Relaxed structures: In0.1875Al0.125Ga0.6875P/AlAs0.8125P0.1875 on GaAs(001)

Each layer is strained to the substrate's lattice, and an alloy is one quasirandom cell.

A superlattice of the two layers (Al26As20Ga17In5P28), relaxed in r2SCAN:
96
Lattice="7.9917 0 0 0 7.9917 0 0 0 33.0176" pbc="T T T"
Ga 0 4.001 0.675
Ga 3.996 4.036 0.687
In 0 7.988 0.703
In 3.995 7.951 0.689
P 1.982 4.007 2.015
P 6.009 4.007 2.015
P 2.002 7.986 2.216
P 5.99 7.986 2.215
Ga 1.987 2.05 3.411
Ga 6.004 2.05 3.411
Ga 1.977 5.945 3.427
Ga 6.013 5.945 3.426
P 3.995 2.107 4.686
P 3.995 5.887 4.689
P 0 2.012 4.759
P 7.989 5.981 4.776
Al 0 0.002 6.104
In 3.994 0.001 6.096
Ga 0 3.994 6.081
Ga 3.995 3.997 6.08
P 1.997 3.99 7.389
P 5.995 3.994 7.386
P 6.089 0.001 7.523
P 1.898 7.99 7.528
Al 1.981 2.046 8.764
Ga 6.011 2.052 8.764
Ga 1.98 5.935 8.761
Ga 6.011 5.939 8.762
P 3.995 2.097 10.044
P 3.996 5.899 10.049
P 0.001 2.116 10.082
P -0.001 5.88 10.086
In 3.997 0.004 11.474
In 7.991 0.003 11.479
Ga 3.997 3.996 11.467
Ga 7.99 3.997 11.507
P 2.006 3.996 12.824
P 5.986 3.997 12.826
P 1.999 0.003 12.992
P 5.993 0.003 12.993
Ga 1.999 2.037 14.215
Ga 5.993 2.038 14.215
Ga 2.002 5.957 14.208
Ga 5.99 5.957 14.21
P 0 2.025 15.542
P 3.996 2.023 15.535
P 0 5.969 15.524
P 3.996 5.971 15.532
Al 3.996 0 16.816
Al 0 7.983 16.819
Al 0 4.007 16.866
Al 3.996 3.997 16.858
As 2.001 7.982 18.235
As 5.991 7.982 18.235
As 2.002 4.007 18.267
As 5.99 4.007 18.267
Al 1.995 1.992 19.644
Al 5.997 1.992 19.644
Al 2.036 6 19.683
Al 5.956 6 19.682
As 3.996 1.995 21.044
P 3.996 5.996 21.044
As 0 1.996 21.066
As 0 5.996 21.064
Al 3.996 4.037 22.411
Al 3.996 7.95 22.41
Al 0 3.999 22.479
Al 0 7.989 22.478
As 2.023 4.002 23.863
As 5.97 4.002 23.863
As 2.023 7.985 23.853
As 5.969 7.985 23.853
Al 2.05 1.99 25.267
Al 5.942 1.99 25.267
Al 2.045 6 25.276
Al 5.948 6 25.276
As 0 1.983 26.637
P 3.996 1.985 26.638
As 0 6.007 26.636
P 3.996 6.005 26.639
Al 3.996 3.994 27.936
Al 0 4.001 28.021
Al 3.996 7.991 27.986
Al 0 7.984 28.075
As 2.026 4.003 29.379
As 5.967 4.003 29.379
As 2.028 7.981 29.458
As 5.964 7.981 29.458
Al 2.014 2.032 30.814
Al 5.977 2.032 30.814
Al 2.058 5.954 30.852
Al 5.934 5.954 30.852
As 0 2.086 32.189
As 3.996 2.092 32.228
As 0 5.906 32.182
P 3.996 5.895 32.227
